Relaxed crystal structures

BP (F-43m), relaxed in r2SCANh:
{"group": "F-43m", "cell": {"a": 4.53}, "sites": [["B", "4a", 0, 0, 0], ["P", "4c", 0.25, 0.25, 0.25]]}

LiMgAlP2 (F-43m), relaxed in r2SCANh:
{"group": "F-43m", "cell": {"a": 11.49}, "sites": [["Al", "16e", 0.1247, 0.1247, 0.1247], ["Mg", "16e", 0.6303, 0.6303, 0.6303], ["Li", "16e", 0.3777, 0.3777, 0.3777], ["P", "4a", 0, 0, 0], ["P", "4b", 0.5, 0.5, 0.5], ["P", "24g", 0.0102, 0.25, 0.25]]}

NaLiMg2P2 (F-43m), relaxed in r2SCANh:
{"group": "F-43m", "cell": {"a": 12.319}, "sites": [["Na", "16e", 0.1255, 0.1255, 0.1255], ["Li", "16e", 0.6271, 0.6271, 0.6271], ["Mg", "16e", 0.3775, 0.3775, 0.3775], ["Mg", "16e", 0.8737, 0.8737, 0.8737], ["P", "4a", 0, 0, 0], ["P", "4b", 0.5, 0.5, 0.5], ["P", "24g", -0.0061, 0.25, 0.25]]}

MgAl6P4Te4 (F-43m), relaxed in r2SCANh:
{"group": "F-43m", "cell": {"a": 11.504}, "sites": [["Mg", "4a", 0, 0, 0], ["Al", "24g", 0.0169, 0.25, 0.25], ["P", "16e", 0.1277, 0.1277, 0.1277], ["Te", "16e", 0.6169, 0.6169, 0.6169]]}

Li8CaMg7P8 (F-43m), relaxed in r2SCANh:
{"group": "F-43m", "cell": {"a": 12.104}, "sites": [["Ca", "4a", 0, 0, 0], ["Mg", "4b", 0.5, 0.5, 0.5], ["Mg", "24g", 0.0016, 0.25, 0.25], ["Li", "4c", 0.25, 0.25, 0.25], ["Li", "4d", 0.75, 0.75, 0.75], ["Li", "24f", 0.2552, 0, 0], ["P", "16e", 0.1298, 0.1298, 0.1298], ["P", "16e", 0.6251, 0.6251, 0.6251]]}

Li7Mg7AlP8 (F-43m), relaxed in r2SCANh:
{"group": "F-43m", "cell": {"a": 11.864}, "sites": [["Al", "4a", 0, 0, 0], ["Mg", "4b", 0.5, 0.5, 0.5], ["Mg", "24g", 0.0041, 0.25, 0.25], ["Li", "4d", 0.75, 0.75, 0.75], ["Li", "24f", 0.2509, 0, 0], ["P", "16e", 0.1179, 0.1179, 0.1179], ["P", "16e", 0.625, 0.625, 0.625]]}

Li3Mg3AlP4 (F-43m), relaxed in r2SCANh:
{"group": "F-43m", "cell": {"a": 11.853}, "sites": [["Al", "4a", 0, 0, 0], ["Al", "4d", 0.75, 0.75, 0.75], ["Mg", "24g", 0.0085, 0.25, 0.25], ["Li", "24f", 0.2637, 0, 0], ["P", "16e", 0.1176, 0.1176, 0.1176], ["P", "16e", 0.633, 0.633, 0.633]]}

Li6Mg6GaAlP8 (F-43m), relaxed in r2SCANh:
{"group": "F-43m", "cell": {"a": 11.778}, "sites": [["Al", "4a", 0, 0, 0], ["Ga", "4b", 0.5, 0.5, 0.5], ["Mg", "24g", 0.0005, 0.25, 0.25], ["Li", "24f", 0.2509, 0, 0], ["P", "16e", 0.1183, 0.1183, 0.1183], ["P", "16e", 0.6191, 0.6191, 0.6191]]}

Li6ScMg6AlP8 (F-43m), relaxed in r2SCANh:
{"group": "F-43m", "cell": {"a": 11.888}, "sites": [["Al", "4a", 0, 0, 0], ["Sc", "4b", 0.5, 0.5, 0.5], ["Mg", "24g", -0.0013, 0.25, 0.25], ["Li", "24f", 0.246, 0, 0], ["P", "16e", 0.1181, 0.1181, 0.1181], ["P", "16e", 0.6225, 0.6225, 0.6225]]}

Li6Mg7HfP8 (F-43m), relaxed in r2SCANh:
{"group": "F-43m", "cell": {"a": 11.969}, "sites": [["Hf", "4a", 0, 0, 0], ["Mg", "4b", 0.5, 0.5, 0.5], ["Mg", "24g", -0.0095, 0.25, 0.25], ["Li", "24f", 0.2595, 0, 0], ["P", "16e", 0.1206, 0.1206, 0.1206], ["P", "16e", 0.6225, 0.6225, 0.6225]]}

LiMgAl7P8 (F-43m), relaxed in r2SCANh:
{"group": "F-43m", "cell": {"a": 11.085}, "sites": [["Mg", "4a", 0, 0, 0], ["Al", "4b", 0.5, 0.5, 0.5], ["Al", "24g", -0.0013, 0.25, 0.25], ["Li", "4c", 0.25, 0.25, 0.25], ["P", "16e", 0.1279, 0.1279, 0.1279], ["P", "16e", 0.6249, 0.6249, 0.6249]]}

Li6Mg6GaAlP8 (I-4m2), relaxed in r2SCANh:
{"group": "I-4m2", "cell": {"a": 8.27, "c": 11.806}, "sites": [["Al", "2a", 0, 0, 0], ["Ga", "2b", 0, 0, 0.5], ["Li", "2c", 0, 0.5, 0.25], ["Li", "2d", 0, 0.5, 0.75], ["Li", "8g", 0.251, 0.251, 0], ["Mg", "4f", 0, 0.5, -0.0001], ["Mg", "8h", 0.2504, 0.7504, 0.25], ["P", "8i", 0.2422, 0, 0.1192], ["P", "8i", 0.243, 0, 0.6203]]}

Li6Mg6GaAlP8 (P-42m), relaxed in r2SCANh:
{"group": "P-42m", "cell": {"a": 5.89, "c": 11.776}, "sites": [["Al", "1a", 0, 0, 0], ["Ga", "1c", 0, 0, 0.5], ["Mg", "1d", 0.5, 0.5, 0], ["Mg", "1b", 0.5, 0.5, 0.5], ["Mg", "4m", 0, 0.5, 0.2497], ["Li", "2e", 0.5, 0, 0], ["Li", "2f", 0.5, 0, 0.5], ["Li", "2g", 0, 0, 0.2509], ["P", "4n", 0.2365, 0.2365, 0.1182], ["P", "4n", 0.2381, 0.2381, 0.6191]]}
